Relaxed structures from a DFT study of interstitial H near the interface of amorphous SiO2 on amorphous InGaZnO4 (model 2)

They can include metastable forms and reference structures, such as a clean host or a free molecule. Learned potentials proposed many of the starting structures, and made any amorphous part.

A periodic cell (Ga20HIn20O150Si35Zn20, charge -1), relaxed in r2SCAN:
246
Lattice="11 0 0 0 11 0 0 0 26.7144" pbc="T T T"
O 6.994 1.429 0.127
In 0.014 9.09 0.123
Zn 9.033 1.176 0.227
O 3.563 9.078 0.172
O 7.235 3.915 0.531
Zn 10.74 3.549 0.592
O 6.754 6.907 0.759
Zn 5.911 0.14 0.946
O 6.833 9.474 0.951
Ga 2.579 10.556 1.112
O 9.757 10.608 1.056
Zn 2.686 7.596 1.244
O 9.823 7.915 1.423
Zn 2.356 2.586 1.714
O 3.973 6.268 1.701
O 4.259 0.083 1.803
O 9.564 2.456 1.806
O 1.491 9.213 1.832
O 1.025 4.12 2.022
O 9.062 5.366 2.068
O 1.647 0.88 2.179
Zn 10.737 6.519 2.303
In 8.514 9.267 2.311
Zn 10.575 0.774 2.458
In 7.897 3.465 2.576
In 5.743 6.687 2.583
O 3.519 3.344 2.986
O 1.494 6.851 2.958
In 2.845 5.269 3.187
O 6.611 2.038 3.388
O 7.468 7.668 3.484
Ga 4.567 10.285 3.467
O 6.756 5.091 3.643
Ga 1.623 8.607 3.64
O 8.925 10.859 3.583
O 3.533 8.783 3.735
In 0.05 3.628 3.778
Ga 8.504 6.02 3.809
O 6.358 10.212 3.792
Zn 4.819 2.416 4.013
Zn 1.922 0.844 4.25
O 0.17 1.665 4.272
Ga 7.359 0.696 4.445
O 9.146 4.091 4.405
O 4.44 6.278 4.424
O 10.071 6.744 4.442
O 3.859 0.649 4.495
O 0.912 10.031 4.625
O 1.534 4.651 5.09
Zn 6.87 8.7 5.127
Zn 10.09 0.129 5.16
Ga 5.735 5.16 5.32
Ga 3.713 7.733 5.457
O 4.57 3.66 5.605
O 1.785 7.795 5.559
O 8.626 1.366 5.677
O 5.021 9.028 5.994
Ga 2.765 3.631 6.129
In 0.249 6.333 6.111
O 6.638 6.746 6.144
O 8.287 9.585 6.122
O 6.165 0.982 6.246
O 2.373 1.811 6.304
In 9.03 3.268 6.41
O 7.04 4.241 6.409
In 4.288 0.092 6.51
Ga 1.078 9.487 6.462
O 10.975 10.979 6.941
O 3.958 6.687 7.036
O 9.544 5.319 7.153
Zn 7.847 0.402 7.295
Zn 6.138 2.708 7.255
Ga 7.725 5.806 7.329
O 2.674 9.904 7.267
Ga 0.886 1.491 7.411
O 10.876 3.022 7.43
O 10.854 8.327 7.448
Zn 5.554 7.75 7.497
Ga 9.038 8.847 7.583
O 2.798 4.119 7.897
O 8.029 2.288 8.137
O 1.054 6.1 8.182
Ga 2.956 5.954 8.359
O 8.189 7.417 8.379
O 4.414 0.616 8.59
Zn 10.977 4.517 8.663
O 8.355 10.136 8.794
Zn 3.328 2.501 8.854
O 5.391 3.067 8.998
O 1.655 1.431 9.09
O 7.175 5.251 9.073
O 5.395 8.714 9.076
Ga 0.643 7.813 9.217
In 3.529 9.711 9.164
O 2.556 7.746 9.547
Ga 8.588 2.702 9.812
O 4.147 5.746 9.814
Ga 8.701 6.172 9.821
Ga 5.638 4.645 9.916
O 0.482 9.572 10.022
Zn 9.821 10.577 10.016
O 9.943 1.508 10.182
O 9.476 4.383 10.162
O 10.32 7.061 10.243
In 7.037 8.943 10.279
In 5.269 1.341 10.416
Ga 0.679 1.994 10.513
O 3.676 2.631 10.841
O 1.03 3.809 10.837
O 7.341 2.151 11.1
Ga 3.68 7.078 11.122
O 3.475 10.585 11.052
O 7.865 7.114 11.187
O 6.082 10.614 11.296
O 8.721 9.728 11.517
Ga 2.73 3.908 11.653
In 1.551 10.108 11.722
O 5.896 4.73 11.75
Zn 10.567 4.667 11.914
O 5.279 7.848 11.877
O 0.897 1.093 12.091
O 2.967 5.679 12.234
In 9.642 7.938 12.25
O 2.683 8.259 12.267
In 7.619 0.39 12.421
Zn 6.917 3.382 12.675
In 4.378 9.633 12.741
In 6.667 6.404 12.774
O 10.756 6.29 12.861
Zn 1.448 7.033 13.152
O 0.291 9.058 13.28
O 2.585 3.406 13.425
O 6.178 1.819 13.47
O 10.335 3.453 13.601
O 8.065 4.716 13.556
O 8.146 7.555 13.835
O 2.432 10.486 13.786
O 8.96 0.645 13.856
In 0.945 2.086 13.882
O 5.559 10.467 14.183
In 3.445 5.072 14.261
O 5.265 6.204 14.42
Si 1.13 9.844 14.466
Si 9.172 4.071 14.585
Si 5.596 0.983 14.742
O 0.162 0.055 14.985
O 2.141 6.497 15.057
Si 9.525 10.918 15.146
O 4.162 1.579 15.223
O 8.328 2.961 15.413
Si 8.148 8.061 15.371
O 9.018 9.411 15.361
O 3.996 8.236 15.587
O 1.618 2.448 15.73
Si 5.272 7.242 15.704
O 1.412 8.904 15.74
O 9.847 4.976 15.774
O 6.573 8.16 15.784
O 6.599 1.097 16.021
Si 2.495 7.754 16.035
Si 3.144 2.42 16.138
O 3.791 4.019 16.174
O 9.181 0.712 16.496
Si 7.988 1.794 16.472
O 8.768 7.144 16.527
O 5.033 6.253 16.965
Si 9.399 5.787 17.115
Si 4.691 4.732 17.393
O 6.028 3.881 17.506
O 2.518 7.486 17.61
O 3.173 1.933 17.662
O 7.976 2.342 17.981
O 8.319 4.979 18.006
O 10.574 6.199 18.148
O 0.754 0.799 18.427
Si 7.361 3.753 18.438
Si 2.042 1.766 18.803
O 3.878 4.705 18.758
Si 2.591 7.892 19.18
O 1.456 3.194 19.273
O 9.888 9.775 19.272
O 3 9.433 19.431
Si 10.866 0.056 19.585
Si 10.868 6.542 19.722
O 1.16 7.506 19.794
O 3.7 7.017 19.931
O 2.926 1.056 19.961
O 7.029 3.698 19.986
Si 3.885 5.448 20.216
O 9.937 1.135 20.378
O 9.711 7.427 20.441
O 0.132 5.132 20.484
Si 2.584 10.579 20.516
Si 9.319 8.99 20.63
O 0.988 10.499 20.626
Si 1.285 4.003 20.672
O 2.666 4.777 21.03
O 5.277 5.338 20.962
O 7.73 9.049 20.977
Si 6.463 4.317 21.383
Si 9.41 0.589 21.828
O 1.009 2.884 21.802
O 7.793 0.509 21.946
O 9.863 9.983 21.851
O 3.222 10.438 21.96
O 5.711 3.126 22.195
O 7.624 4.994 22.171
O 5.675 9.881 22.341
Si 7.269 9.971 22.265
O 10.054 1.533 22.959
H 7.022 7.024 22.987
Si 4.401 10.566 23.039
Si 0.453 2.323 23.21
Si 8.114 6.057 23.419
O 4.804 1.057 23.486
O 9.555 5.067 23.462
O 9.227 7.405 23.549
Si 5.244 2.596 23.621
O 7.875 9.665 23.734
O 1.389 1.273 24.05
O 3.91 3.363 24.206
O 0.44 3.541 24.243
O 0.977 6.03 24.306
Si 8.99 8.699 24.44
O 3.86 9.833 24.358
Si 10.733 4.98 24.485
O 6.422 2.808 24.731
O 7.501 5.653 24.895
O 3.28 7.301 24.898
O 10.312 9.44 24.954
Si 2.062 6.372 25.443
Si 4.046 8.637 25.41
O 5.639 8.377 25.495
Si 1.207 1.288 25.67
Si 3.455 3.531 25.742
O 8.25 8.206 25.852
O 2.747 4.956 25.988
O 10.279 4.97 26.086
O 10.789 1.85 26.215
O 2.372 2.379 26.294
O 1.567 10.842 26.286
Si 6.362 2.888 26.35
O 1.31 7.171 26.636
Si 6.811 8.255 26.567
O 4.761 3.161 26.68
In 8.365 5.712 26.703

A periodic cell (Ga20HIn20O150Si35Zn20, charge -1), relaxed in r2SCAN:
246
Lattice="11 0 0 0 11 0 0 0 26.7144" pbc="T T T"
In 8.311 5.735 0.038
O 1.307 7 0
In 0.018 9.052 0.051
O 3.494 9.051 0.139
O 6.942 1.389 0.16
Zn 8.939 1.091 0.262
O 7.219 3.915 0.506
Zn 10.609 3.423 0.569
O 6.725 6.936 0.719
O 6.979 9.553 0.791
Zn 5.879 0.086 1.037
O 9.79 10.54 0.979
Ga 2.521 10.523 1.12
O 9.827 7.783 1.243
Zn 2.725 7.579 1.308
Zn 2.245 2.603 1.697
O 3.948 6.182 1.701
Zn 10.969 6.281 1.738
O 4.191 0.055 1.795
O 9.444 2.376 1.756
O 1.454 9.141 1.81
O 0.879 4.138 1.913
O 9.105 5.346 2.022
O 1.564 0.864 2.103
In 8.601 9.221 2.256
Zn 10.522 0.77 2.472
H 5.177 8.65 2.458
In 7.892 3.535 2.611
In 5.69 6.906 2.598
O 3.35 3.303 3.036
O 1.405 6.763 2.956
In 2.9 5.301 3.276
O 6.579 2.114 3.363
O 7.613 7.75 3.447
Ga 4.571 10.084 3.411
O 8.94 10.882 3.498
O 6.799 5.228 3.591
Ga 8.615 6.123 3.743
Ga 1.434 8.504 3.669
In 0.129 3.649 3.81
O 6.375 10.295 3.788
O 3.27 8.85 3.918
Zn 4.743 2.353 3.959
Zn 1.918 0.748 4.18
O 0.213 1.669 4.26
O 3.847 0.567 4.409
Ga 7.348 0.759 4.39
O 9.207 4.122 4.377
O 4.428 6.336 4.452
O 9.995 6.868 4.641
O 0.758 9.983 4.606
O 1.566 4.656 5.099
Zn 6.926 8.755 5.071
Zn 10.052 0.094 5.15
Ga 5.781 5.199 5.246
O 4.595 3.691 5.518
Ga 3.643 7.791 5.494
O 8.624 1.394 5.616
O 1.689 7.757 5.612
O 5.053 9.052 5.939
Ga 2.814 3.624 6.102
O 6.649 6.776 6.125
O 8.319 9.643 6.117
O 6.15 1.026 6.229
In 0.206 6.321 6.184
O 2.441 1.804 6.317
In 4.28 0.103 6.442
In 9.044 3.284 6.384
O 7.056 4.261 6.364
Ga 1.042 9.471 6.456
O 10.981 10.995 6.935
O 3.927 6.777 7.067
Zn 6.136 2.744 7.213
O 9.527 5.295 7.237
O 2.676 9.877 7.211
Zn 7.827 0.422 7.253
Ga 7.715 5.821 7.309
Ga 0.911 1.498 7.375
O 10.909 3.037 7.386
Zn 5.575 7.796 7.45
O 10.84 8.351 7.516
Ga 9.03 8.867 7.584
O 2.846 4.131 7.863
O 8.045 2.299 8.105
O 1.053 6.088 8.23
Ga 2.954 5.957 8.35
O 8.175 7.438 8.374
O 4.405 0.614 8.555
Zn 10.972 4.494 8.68
Zn 3.331 2.494 8.816
O 8.336 10.159 8.791
O 5.403 3.068 8.973
O 1.65 1.44 9.074
O 7.156 5.265 9.057
O 5.394 8.723 9.057
In 3.527 9.715 9.119
Ga 0.637 7.819 9.242
O 2.548 7.776 9.574
Ga 8.579 2.706 9.789
O 4.124 5.743 9.817
Ga 8.694 6.173 9.797
Ga 5.623 4.648 9.897
Zn 9.815 10.588 9.999
O 0.459 9.57 10.066
O 9.934 1.518 10.184
O 9.459 4.382 10.17
O 10.314 7.047 10.256
In 7.039 8.95 10.254
In 5.262 1.331 10.375
Ga 0.676 1.997 10.496
O 3.682 2.643 10.811
O 1.026 3.815 10.826
O 3.482 10.588 11.025
O 7.33 2.153 11.078
Ga 3.671 7.098 11.111
O 7.867 7.125 11.171
O 6.084 10.621 11.297
O 8.72 9.738 11.515
Ga 2.737 3.922 11.621
O 5.88 4.739 11.738
In 1.568 10.118 11.725
Zn 10.564 4.689 11.895
O 5.282 7.852 11.86
O 0.902 1.104 12.078
O 2.951 5.695 12.221
In 9.651 7.946 12.228
O 2.701 8.278 12.295
In 7.641 0.408 12.395
Zn 6.902 3.386 12.643
In 6.673 6.415 12.746
In 4.41 9.655 12.707
O 10.759 6.298 12.87
Zn 1.448 7.052 13.151
O 0.293 9.064 13.297
O 2.614 3.411 13.401
O 6.192 1.824 13.472
O 8.064 4.723 13.523
O 10.336 3.455 13.595
O 8.964 0.706 13.849
O 8.155 7.569 13.825
O 2.427 10.519 13.786
In 0.964 2.104 13.858
In 3.465 5.087 14.224
O 5.578 10.461 14.187
O 5.282 6.215 14.406
Si 1.134 9.862 14.468
Si 9.166 4.084 14.556
Si 5.61 0.979 14.735
O 0.162 0.069 14.997
O 2.168 6.499 15.066
Si 9.523 10.969 15.136
O 4.16 1.545 15.211
Si 8.166 8.094 15.35
O 8.98 9.475 15.343
O 8.295 3.015 15.419
O 4.028 8.233 15.616
O 1.636 2.48 15.71
O 9.844 4.997 15.741
Si 5.301 7.234 15.7
O 1.444 8.922 15.743
O 6.602 8.147 15.802
O 6.59 1.132 16.035
Si 2.519 7.763 16.032
Si 3.164 2.422 16.107
O 3.874 3.995 16.132
O 9.183 0.77 16.49
Si 7.979 1.839 16.472
O 8.854 7.215 16.504
O 5.099 6.223 16.954
Si 9.393 5.813 17.067
Si 4.65 4.742 17.405
O 3.172 1.958 17.644
O 2.539 7.492 17.613
O 5.915 3.878 17.828
O 8.239 5.046 17.909
O 7.965 2.399 17.987
O 10.562 6.145 18.141
O 0.758 0.773 18.385
Si 7.391 3.807 18.498
O 3.637 4.816 18.637
Si 2.029 1.763 18.761
Si 2.578 7.896 19.177
O 9.886 9.759 19.233
O 1.401 3.169 19.25
O 2.991 9.436 19.428
Si 10.866 0.043 19.542
Si 10.858 6.525 19.696
O 1.135 7.505 19.77
O 2.911 1.066 19.933
O 3.656 7.026 19.993
O 7.338 3.812 20.106
Si 3.797 5.433 20.135
O 9.927 1.122 20.327
O 9.692 7.41 20.409
O 0.12 5.125 20.491
Si 2.574 10.592 20.497
Si 9.303 8.976 20.579
O 0.976 10.507 20.609
Si 1.256 3.971 20.65
O 5.251 5.208 20.726
O 7.712 9.035 20.939
O 2.648 4.728 21.017
Si 6.488 4.405 21.355
Si 9.394 0.578 21.771
O 0.989 2.847 21.78
O 9.837 9.969 21.806
O 7.772 0.514 21.872
O 3.227 10.464 21.937
O 7.38 5.434 22.185
Si 7.258 9.983 22.212
O 5.868 3.216 22.253
O 5.67 9.819 22.318
O 10.027 1.516 22.917
Si 4.414 10.557 23.008
Si 0.456 2.25 23.179
O 8.826 7.377 23.3
O 4.904 1.047 23.375
O 9.652 4.978 23.372
Si 8.276 5.85 23.466
Si 5.313 2.582 23.617
O 7.889 9.708 23.687
O 1.363 1.184 24.012
O 3.942 3.29 24.176
O 0.477 3.467 24.225
O 0.952 5.992 24.332
Si 8.909 8.619 24.345
O 3.854 9.845 24.331
Si 10.78 4.883 24.502
O 6.455 2.777 24.755
O 7.534 5.585 24.842
O 10.352 9.107 24.802
O 3.217 7.303 24.884
Si 4.003 8.64 25.393
Si 2.073 6.305 25.464
O 5.597 8.366 25.464
Si 1.169 1.223 25.644
Si 3.455 3.444 25.712
O 8.184 8.096 25.72
O 2.77 4.884 25.915
O 10.195 4.893 26.034
O 10.735 1.776 26.148
O 2.344 2.314 26.238
O 1.518 10.767 26.243
Si 6.352 2.845 26.383
Si 6.794 8.275 26.524
O 4.741 3.095 26.668

A periodic cell (Ga20HIn20O150Si35Zn20, charge -1), relaxed in r2SCAN:
246
Lattice="11 0 0 0 11 0 0 0 26.7144" pbc="T T T"
O 4.738 3.054 0.001
O 6.957 1.35 0.147
In 8.308 5.729 0.099
Zn 8.96 0.987 0.242
O 3.681 9.179 0.251
O 7.2 3.885 0.542
Zn 10.582 3.333 0.577
O 6.693 6.927 0.727
O 6.871 9.481 0.926
O 9.827 10.432 0.981
Zn 5.879 0.106 1.079
Zn 2.787 7.566 1.104
Ga 2.55 10.536 1.14
O 9.849 7.642 1.187
Zn 0.18 6.191 1.464
Zn 2.264 2.614 1.671
O 9.433 2.273 1.77
O 4.018 6.287 1.755
O 1.504 9.111 1.779
O 4.204 0.129 1.887
O 0.854 4.124 1.895
O 1.577 0.868 2.123
O 9.056 5.27 2.074
In 8.647 9.107 2.21
Zn 10.535 0.694 2.451
In 7.905 3.459 2.614
In 5.795 6.7 2.624
O 3.355 3.342 3.027
O 1.381 6.723 2.969
In 2.903 5.337 3.273
O 6.57 2.028 3.361
O 7.538 7.674 3.424
Ga 4.518 10.255 3.52
O 8.932 10.764 3.51
Ga 1.563 8.485 3.595
O 6.811 5.109 3.662
O 3.484 8.751 3.744
In 0.145 3.646 3.8
Ga 8.667 6.041 3.768
O 6.321 10.202 3.783
Zn 4.757 2.41 3.967
Zn 1.891 0.783 4.194
O 0.18 1.662 4.255
Ga 7.355 0.666 4.376
O 9.238 4.104 4.414
O 3.808 0.647 4.509
O 4.481 6.302 4.46
O 0.886 9.97 4.563
O 9.893 6.925 4.753
Zn 10.069 0.086 5.128
O 1.561 4.654 5.125
Zn 6.919 8.691 5.096
Ga 5.79 5.157 5.316
Ga 3.711 7.762 5.481
O 8.611 1.355 5.599
O 4.584 3.675 5.554
O 1.781 7.766 5.554
O 5.036 9.05 5.973
Ga 2.802 3.627 6.148
O 8.291 9.614 6.126
In 0.237 6.332 6.164
O 6.652 6.755 6.152
O 6.15 0.992 6.258
O 2.432 1.812 6.376
In 9.058 3.243 6.396
O 7.07 4.232 6.41
Ga 1.088 9.465 6.422
In 4.269 0.126 6.526
O 0 10.974 6.887
O 3.954 6.737 7.068
O 9.557 5.263 7.236
Zn 7.831 0.383 7.256
Zn 6.165 2.705 7.265
Ga 7.755 5.806 7.321
O 2.676 9.89 7.259
Ga 0.908 1.469 7.418
O 10.9 2.998 7.427
Zn 5.579 7.777 7.486
O 10.882 8.344 7.483
Ga 9.061 8.845 7.569
O 2.846 4.131 7.908
O 8.059 2.261 8.123
O 1.067 6.095 8.216
Ga 2.969 5.963 8.375
O 8.219 7.415 8.367
O 4.405 0.619 8.614
Zn 10.967 4.503 8.665
O 8.374 10.131 8.791
Zn 3.325 2.493 8.857
O 5.414 3.067 9.008
O 1.649 1.417 9.114
O 7.175 5.266 9.072
O 5.414 8.734 9.074
Ga 0.652 7.821 9.239
In 3.535 9.709 9.167
O 2.564 7.764 9.583
Ga 8.589 2.7 9.806
O 4.148 5.754 9.838
Ga 8.709 6.174 9.816
Ga 5.644 4.655 9.918
Zn 9.829 10.583 10.017
O 0.481 9.57 10.066
O 9.941 1.512 10.208
O 9.471 4.38 10.183
O 10.331 7.055 10.261
In 7.056 8.967 10.275
In 5.275 1.347 10.425
Ga 0.678 1.998 10.533
O 3.683 2.642 10.843
O 1.035 3.811 10.864
O 7.344 2.159 11.106
Ga 3.684 7.092 11.144
O 3.49 10.584 11.067
O 7.878 7.136 11.181
O 6.097 10.627 11.321
O 8.733 9.749 11.534
Ga 2.741 3.917 11.661
In 1.568 10.121 11.747
O 5.903 4.746 11.756
Zn 10.568 4.685 11.919
O 5.288 7.861 11.889
O 0.906 1.106 12.114
In 9.663 7.953 12.242
O 2.968 5.689 12.252
O 2.7 8.272 12.312
In 7.645 0.411 12.433
Zn 6.922 3.396 12.672
In 6.688 6.424 12.766
In 4.407 9.651 12.755
O 10.768 6.303 12.88
Zn 1.459 7.041 13.178
O 0.291 9.078 13.308
O 2.623 3.408 13.438
O 6.187 1.843 13.5
O 8.083 4.739 13.54
O 10.349 3.468 13.631
O 8.166 7.59 13.838
O 2.434 10.512 13.812
O 8.977 0.736 13.872
In 0.97 2.108 13.897
O 5.598 10.478 14.208
In 3.477 5.08 14.264
O 5.292 6.216 14.421
Si 1.131 9.865 14.488
Si 9.177 4.104 14.586
Si 5.617 0.994 14.768
O 0.166 0.076 15.021
O 2.175 6.495 15.095
Si 9.524 10.997 15.165
O 4.164 1.537 15.26
O 8.296 3.043 15.45
Si 8.169 8.117 15.365
O 8.965 9.508 15.361
O 4.03 8.237 15.613
O 1.647 2.479 15.75
Si 5.305 7.24 15.711
O 9.851 5.023 15.767
O 6.603 8.157 15.81
O 1.435 8.914 15.753
O 6.603 1.154 16.063
Si 2.524 7.77 16.052
Si 3.172 2.421 16.158
O 3.891 3.991 16.165
O 9.192 0.805 16.517
Si 7.984 1.873 16.511
O 8.863 7.243 16.517
O 5.105 6.231 16.966
Si 9.39 5.84 17.092
Si 4.645 4.759 17.441
O 2.555 7.533 17.635
O 3.177 1.973 17.7
O 5.901 3.901 17.903
O 8.22 5.079 17.915
O 7.962 2.438 18.024
O 10.548 6.167 18.175
O 0.766 0.793 18.431
Si 7.391 3.847 18.546
O 3.6 4.868 18.64
Si 2.033 1.783 18.821
Si 2.567 7.941 19.201
O 1.399 3.19 19.297
O 9.88 9.792 19.265
O 2.983 9.477 19.46
Si 10.865 0.068 19.585
Si 10.851 6.561 19.727
O 1.114 7.559 19.77
O 2.905 1.089 20.003
O 3.629 7.066 20.025
Si 3.787 5.474 20.144
O 7.376 3.887 20.157
O 9.932 1.154 20.367
O 9.682 7.442 20.441
O 0.136 5.17 20.526
Si 9.294 9.008 20.611
Si 2.564 10.61 20.557
Si 1.264 4.007 20.693
O 5.271 5.269 20.658
O 0.966 10.524 20.655
O 2.669 4.744 21.037
O 7.7 9.071 20.956
Si 6.488 4.512 21.374
Si 9.395 0.612 21.812
O 0.98 2.899 21.829
O 9.825 9.998 21.839
O 7.771 0.551 21.899
O 3.196 10.444 22.005
O 7.322 5.575 22.22
Si 7.243 10.022 22.225
O 5.849 3.369 22.302
O 5.654 9.871 22.327
O 10.028 1.547 22.958
Si 4.424 10.652 23.019
O 4.905 1.167 23.222
Si 0.447 2.303 23.228
O 8.848 7.388 23.385
O 9.487 4.891 23.473
Si 8.206 5.896 23.538
Si 5.293 2.666 23.628
O 7.859 9.725 23.698
H 2.82 5.633 23.909
O 1.373 1.228 24.032
O 3.924 3.306 24.247
O 0.452 3.521 24.277
O 0.639 6.146 24.438
Si 8.894 8.668 24.382
O 3.973 10.098 24.455
Si 10.665 4.896 24.566
O 6.443 2.785 24.775
O 10.322 9.216 24.81
O 7.45 5.693 24.921
O 3.077 7.636 24.928
Si 2.177 6.232 25.12
Si 4.026 8.808 25.429
O 5.594 8.38 25.451
Si 1.192 1.194 25.659
Si 3.438 3.475 25.782
O 8.176 8.206 25.785
O 10.11 4.81 26.119
O 2.739 4.884 26.098
O 10.739 1.704 26.164
O 1.567 10.739 26.247
O 2.339 2.297 26.284
Si 6.344 2.817 26.401
Si 6.756 8.28 26.541
O 1.378 6.97 26.624
In 0.091 8.922 26.703

A periodic cell (Ga20HIn20O150Si35Zn20, net moment 1 μB), relaxed in r2SCAN:
246
Lattice="11 0 0 0 11 0 0 0 26.7144" pbc="T T T"
In 8.323 5.655 0.01
In 10.926 9.109 0.024
O 6.935 1.361 0.076
O 3.44 9.092 0.102
Zn 8.94 1.122 0.193
O 7.194 3.875 0.513
Zn 10.649 3.409 0.56
O 6.712 6.833 0.679
Zn 5.88 0.076 0.93
O 6.8 9.401 0.933
O 9.704 10.558 0.986
Ga 2.488 10.557 1.107
Zn 2.561 7.632 1.154
O 9.816 7.8 1.251
O 9.446 2.364 1.723
Zn 2.289 2.649 1.698
Zn 10.943 6.262 1.694
O 4.212 0.036 1.754
O 1.389 9.191 1.806
O 0.895 4.149 1.905
O 3.997 6.678 1.936
O 9.095 5.326 2.01
O 1.6 0.917 2.109
In 8.569 9.202 2.275
Zn 10.499 0.777 2.456
In 7.907 3.459 2.619
In 5.906 6.668 2.605
O 3.553 3.465 2.825
O 1.428 6.782 2.868
H 3.782 8.041 2.979
O 6.579 2.017 3.344
In 2.924 5.362 3.301
Ga 4.597 10.331 3.437
O 7.588 7.66 3.458
O 8.936 10.834 3.539
O 6.82 5.091 3.648
Ga 1.38 8.486 3.636
O 3.495 8.78 3.592
In 0.154 3.679 3.822
Ga 8.715 6.051 3.778
O 6.373 10.187 3.751
Zn 4.779 2.461 3.929
Zn 1.883 0.819 4.226
O 0.16 1.68 4.218
O 3.826 0.648 4.442
Ga 7.339 0.696 4.433
O 9.22 4.156 4.38
O 4.488 6.334 4.486
O 10.109 6.915 4.568
O 0.887 10.002 4.597
O 1.628 4.676 5.076
Zn 6.908 8.686 5.123
Zn 10.062 0.119 5.155
Ga 5.789 5.162 5.323
O 4.577 3.679 5.512
O 1.815 7.781 5.497
O 8.626 1.401 5.622
Ga 3.701 7.705 5.591
O 4.994 9.039 5.91
Ga 2.812 3.622 6.144
O 6.668 6.771 6.141
O 8.308 9.614 6.112
O 6.173 0.974 6.213
In 0.236 6.347 6.194
O 2.401 1.798 6.281
In 9.067 3.285 6.406
O 7.056 4.241 6.412
In 4.272 0.131 6.5
Ga 1.08 9.506 6.462
O 10.995 0.006 6.906
O 4 6.7 7.124
O 9.548 5.305 7.19
O 2.698 9.866 7.239
Zn 7.87 0.408 7.283
Zn 6.19 2.689 7.277
Ga 7.741 5.815 7.339
Ga 0.91 1.508 7.41
O 10.937 3.058 7.387
Zn 5.62 7.787 7.498
O 10.891 8.341 7.455
Ga 9.062 8.858 7.579
O 2.848 4.115 7.899
O 8.074 2.287 8.119
O 1.08 6.098 8.216
Ga 2.974 5.941 8.413
O 8.21 7.43 8.369
O 4.417 0.63 8.578
Zn 0.01 4.498 8.712
O 8.393 10.15 8.785
Zn 3.359 2.499 8.868
O 5.429 3.059 9.007
O 5.439 8.782 9.044
O 1.676 1.436 9.083
O 7.18 5.274 9.079
In 3.545 9.721 9.166
Ga 0.676 7.832 9.25
O 2.588 7.756 9.574
Ga 8.605 2.706 9.813
Ga 8.721 6.183 9.823
Ga 5.657 4.641 9.93
O 4.15 5.726 9.858
O 0.525 9.593 10.031
Zn 9.853 10.586 10.02
O 9.973 1.521 10.16
O 9.487 4.392 10.167
O 10.336 7.08 10.247
In 7.062 8.96 10.29
In 5.276 1.332 10.434
Ga 0.705 2.002 10.514
O 3.694 2.646 10.843
O 1.049 3.827 10.815
O 7.364 2.157 11.1
Ga 3.699 7.092 11.148
O 3.511 10.607 11.056
O 7.89 7.134 11.187
O 6.114 10.621 11.322
O 8.758 9.749 11.523
Ga 2.75 3.933 11.646
In 1.587 10.125 11.744
O 5.906 4.738 11.764
Zn 10.586 4.683 11.915
O 5.309 7.863 11.863
O 0.917 1.108 12.091
O 2.967 5.701 12.249
In 9.67 7.954 12.255
O 2.72 8.284 12.299
In 7.667 0.41 12.427
Zn 6.93 3.388 12.672
In 4.425 9.653 12.746
In 6.695 6.418 12.77
O 10.783 6.305 12.863
Zn 1.469 7.056 13.176
O 0.316 9.071 13.307
O 2.611 3.419 13.417
O 6.205 1.823 13.479
O 8.088 4.738 13.527
O 10.352 3.465 13.598
O 8.169 7.586 13.835
O 2.45 10.515 13.802
O 9.009 0.733 13.856
In 0.969 2.106 13.879
O 5.614 10.461 14.206
In 3.477 5.084 14.254
O 5.291 6.227 14.415
Si 1.154 9.865 14.487
Si 9.186 4.097 14.563
Si 5.629 0.982 14.751
O 0.185 0.074 15.013
O 2.181 6.505 15.082
Si 9.545 10.987 15.149
O 4.173 1.537 15.215
O 8.98 9.501 15.341
O 8.311 3.028 15.422
Si 8.178 8.113 15.362
O 4.04 8.239 15.633
O 1.651 2.481 15.726
O 9.865 5.014 15.74
Si 5.312 7.24 15.715
O 6.617 8.148 15.819
O 1.455 8.923 15.76
O 6.61 1.149 16.047
Si 3.181 2.414 16.116
O 3.897 3.984 16.139
Si 2.531 7.766 16.053
O 9.204 0.79 16.502
Si 7.998 1.858 16.483
O 8.888 7.241 16.505
O 5.106 6.222 16.962
Si 9.408 5.831 17.064
Si 4.657 4.742 17.415
O 2.545 7.496 17.633
O 3.186 1.942 17.651
O 5.919 3.885 17.858
O 8.238 5.072 17.89
O 7.987 2.425 17.994
O 10.575 6.145 18.142
O 0.753 0.76 18.362
Si 7.407 3.833 18.498
O 3.621 4.821 18.627
Si 2.018 1.757 18.744
O 1.383 3.168 19.216
Si 2.568 7.899 19.197
O 9.87 9.743 19.206
Si 10.847 0.032 19.509
O 2.986 9.435 19.456
Si 10.853 6.523 19.698
O 1.121 7.514 19.783
O 2.88 1.071 19.938
O 3.633 7.019 20.018
O 7.378 3.856 20.108
Si 3.78 5.424 20.129
O 9.899 1.111 20.286
O 9.672 7.398 20.405
O 0.116 5.121 20.492
Si 9.277 8.964 20.549
Si 2.54 10.599 20.501
Si 1.246 3.959 20.622
O 0.942 10.503 20.595
O 5.242 5.202 20.7
O 7.681 9.022 20.897
O 2.642 4.699 21.008
Si 6.488 4.425 21.335
Si 9.36 0.569 21.725
O 0.97 2.821 21.739
O 7.737 0.514 21.821
O 9.793 9.96 21.783
O 3.164 10.495 21.959
Si 7.213 9.985 22.149
O 5.877 3.218 22.218
O 7.331 5.473 22.196
O 5.621 9.84 22.238
O 9.993 1.498 22.88
Si 4.394 10.58 22.974
Si 0.427 2.22 23.127
O 8.811 7.391 23.328
O 4.904 1.059 23.364
O 9.601 4.97 23.36
Si 8.245 5.871 23.462
Si 5.311 2.597 23.576
O 7.803 9.709 23.644
O 1.332 1.161 23.977
O 3.936 3.311 24.131
O 0.443 3.436 24.179
O 0.938 5.947 24.269
Si 8.84 8.662 24.333
O 3.88 9.866 24.318
Si 10.753 4.85 24.457
O 6.45 2.809 24.72
O 7.508 5.616 24.846
O 10.276 9.187 24.786
O 3.152 7.332 24.852
Si 2.039 6.288 25.4
Si 3.962 8.653 25.363
O 5.537 8.302 25.483
Si 1.146 1.233 25.602
Si 3.442 3.444 25.663
O 8.133 8.183 25.739
O 2.792 4.906 25.903
O 10.202 4.862 26.006
O 10.713 1.782 26.118
O 2.32 2.327 26.184
O 1.469 10.785 26.244
Si 6.334 2.834 26.342
Si 6.735 8.213 26.534
O 4.723 3.079 26.625
O 1.23 6.961 26.643
